Relaxed surfaces of CoPSe (Pbca)

Miller indices refer to the conventional cell with roughly a = 5.5 Å, b = 5.6 Å, c = 11.1 Å. A slab's termination, or an adsorbate's site, needn't be the most stable one. Unless it was free, the lattice is the bulk crystal's, which may come from another functional.

A (001) slab (8 Co, 8 P and 8 Se atoms), relaxed in r2SCAN+rVV10:
24
Lattice="5.5602 0 0 0 5.6021 0 0 0 23.6278" pbc="T T F"
Se 4.923 1.067 6.914
Se 3.417 3.868 6.914
Co 2.753 1.805 7.794
Co 0.027 4.606 7.794
P 0.649 2.462 8.261
P 2.131 5.263 8.261
P 3.454 2.542 9.717
P 4.886 5.343 9.717
Co 5.489 1.826 10.285
Co 2.851 4.627 10.285
Se 2.096 1.153 11
Se 0.684 3.954 11
Se 4.876 1.648 12.628
Se 3.464 4.449 12.628
Co 2.709 0.975 13.343
Co 0.071 3.776 13.343
P 0.674 0.26 13.91
P 2.106 3.061 13.91
P 3.429 0.339 15.366
P 4.911 3.14 15.366
Co 5.533 0.996 15.833
Co 2.807 3.797 15.833
Se 2.143 1.734 16.714
Se 0.637 4.535 16.714

A (001) slab with CO added as an adsorbate (1 C, 16 Co, 1 O, 16 P and 16 Se atoms), relaxed in r2SCAN+rVV10 with the first 24 atoms held:
50
Lattice="5.5602 5.6021 0 -5.5602 5.6021 0 0 0 23.6278" pbc="T T F"
Se -0.637 1.067 5.664
Se -2.143 3.868 5.664
Se 3.417 3.868 5.664
Se -0.637 6.669 5.664
Co 0.027 4.606 6.544
Co -2.807 7.407 6.544
Co 2.753 7.407 6.544
Co 0.027 10.208 6.544
P 0.649 2.462 7.011
P -3.429 5.263 7.011
P 2.131 5.263 7.011
P 0.649 8.064 7.011
P -2.106 2.542 8.467
P -0.674 5.343 8.467
P 4.886 5.343 8.467
P -2.106 8.144 8.467
Co -0.071 1.826 9.035
Co -2.709 4.627 9.035
Co 2.851 4.627 9.035
Co -0.071 7.428 9.035
Se 0.684 3.954 9.75
Se -3.464 6.755 9.75
Se 2.096 6.755 9.75
Se 0.684 9.556 9.75
Se -0.687 1.65 11.374
Se 3.465 4.444 11.37
Se -2.092 4.451 11.378
Se -0.683 7.245 11.383
Co 0.073 3.779 12.087
Co -2.848 6.575 12.094
Co 2.706 6.571 12.076
Co 0.069 9.369 12.088
P 2.097 3.056 12.643
P -4.89 5.857 12.65
P 2.104 8.654 12.648
P 0.672 5.879 12.689
P -0.662 3.146 14.098
P -2.173 5.948 14.143
P 3.42 5.925 14.083
P -0.671 8.753 14.117
Co -0.054 0.992 14.563
Co -2.768 3.793 14.577
Co 2.781 3.793 14.565
Co -0.077 6.624 14.747
Se -3.516 7.338 15.428
Se 0.631 4.462 15.507
Se 2.191 7.326 15.459
Se 0.619 10.137 15.457
C -0.562 6.973 16.41
O -0.812 7.169 17.507

A (001) slab (16 Co, 16 P and 16 Se atoms), relaxed in HSE06+D4 with the first 24 atoms held:
48
Lattice="5.5602 5.6021 0 -5.5602 5.6021 0 0 0 23.6278" pbc="T T F"
Se -0.637 1.067 5.664
Se -2.143 3.868 5.664
Se 3.417 3.868 5.664
Se -0.637 6.669 5.664
Co 0.027 4.606 6.544
Co -2.807 7.407 6.544
Co 2.753 7.407 6.544
Co 0.027 10.208 6.544
P 0.649 2.462 7.011
P -3.429 5.263 7.011
P 2.131 5.263 7.011
P 0.649 8.064 7.011
P -2.106 2.542 8.467
P -0.674 5.343 8.467
P 4.886 5.343 8.467
P -2.106 8.144 8.467
Co -0.071 1.826 9.035
Co -2.709 4.627 9.035
Co 2.851 4.627 9.035
Co -0.071 7.428 9.035
Se 0.684 3.954 9.75
Se -3.464 6.755 9.75
Se 2.096 6.755 9.75
Se 0.684 9.556 9.75
Se -0.68 1.628 11.352
Se -2.1 4.429 11.352
Se 3.46 4.429 11.352
Se -0.68 7.23 11.352
Co 0.057 3.758 12.033
Co -2.837 6.559 12.033
Co 2.723 6.559 12.033
Co 0.057 9.36 12.033
P 2.105 3.052 12.607
P -4.885 5.853 12.607
P 0.675 5.853 12.607
P 2.105 8.654 12.607
P -0.653 3.14 14.043
P -2.127 5.941 14.043
P 3.433 5.941 14.043
P -0.653 8.742 14.043
Co -0.017 0.991 14.532
Co -2.763 3.792 14.532
Co 2.797 3.792 14.532
Co -0.017 6.593 14.532
Se 0.629 4.516 15.367
Se -3.409 7.317 15.367
Se 2.151 7.317 15.367
Se 0.629 10.118 15.367

A (001) slab with CO added as an adsorbate (1 C, 16 Co, 1 O, 16 P and 16 Se atoms), relaxed in HSE06+D4 with the first 24 atoms held:
50
Lattice="5.5602 5.6021 0 -5.5602 5.6021 0 0 0 23.6278" pbc="T T F"
Se -0.637 1.067 5.664
Se -2.143 3.868 5.664
Se 3.417 3.868 5.664
Se -0.637 6.669 5.664
Co 0.027 4.606 6.544
Co -2.807 7.407 6.544
Co 2.753 7.407 6.544
Co 0.027 10.208 6.544
P 0.649 2.462 7.011
P -3.429 5.263 7.011
P 2.131 5.263 7.011
P 0.649 8.064 7.011
P -2.106 2.542 8.467
P -0.674 5.343 8.467
P 4.886 5.343 8.467
P -2.106 8.144 8.467
Co -0.071 1.826 9.035
Co -2.709 4.627 9.035
Co 2.851 4.627 9.035
Co -0.071 7.428 9.035
Se 0.684 3.954 9.75
Se -3.464 6.755 9.75
Se 2.096 6.755 9.75
Se 0.684 9.556 9.75
Se -0.678 1.629 11.348
Se 3.46 4.425 11.346
Se -0.676 7.226 11.349
Se -2.098 4.431 11.352
Co 0.062 3.763 12.028
Co -2.832 6.56 12.034
Co 2.722 6.555 12.018
Co 0.057 9.351 12.028
P 2.1 3.049 12.594
P -4.887 5.848 12.596
P 0.673 5.871 12.629
P 2.106 8.647 12.596
P -0.661 3.142 14.03
P 3.425 5.922 14.013
P -0.661 8.739 14.042
P -2.153 5.949 14.07
Co -0.043 0.987 14.511
Co -2.769 3.792 14.525
Co 2.782 3.788 14.517
Co -0.052 6.612 14.665
Se -3.495 7.32 15.331
Se 0.63 4.453 15.403
Se 2.189 7.307 15.355
Se 0.623 10.118 15.352
C -0.542 6.962 16.337
O -0.787 7.158 17.424
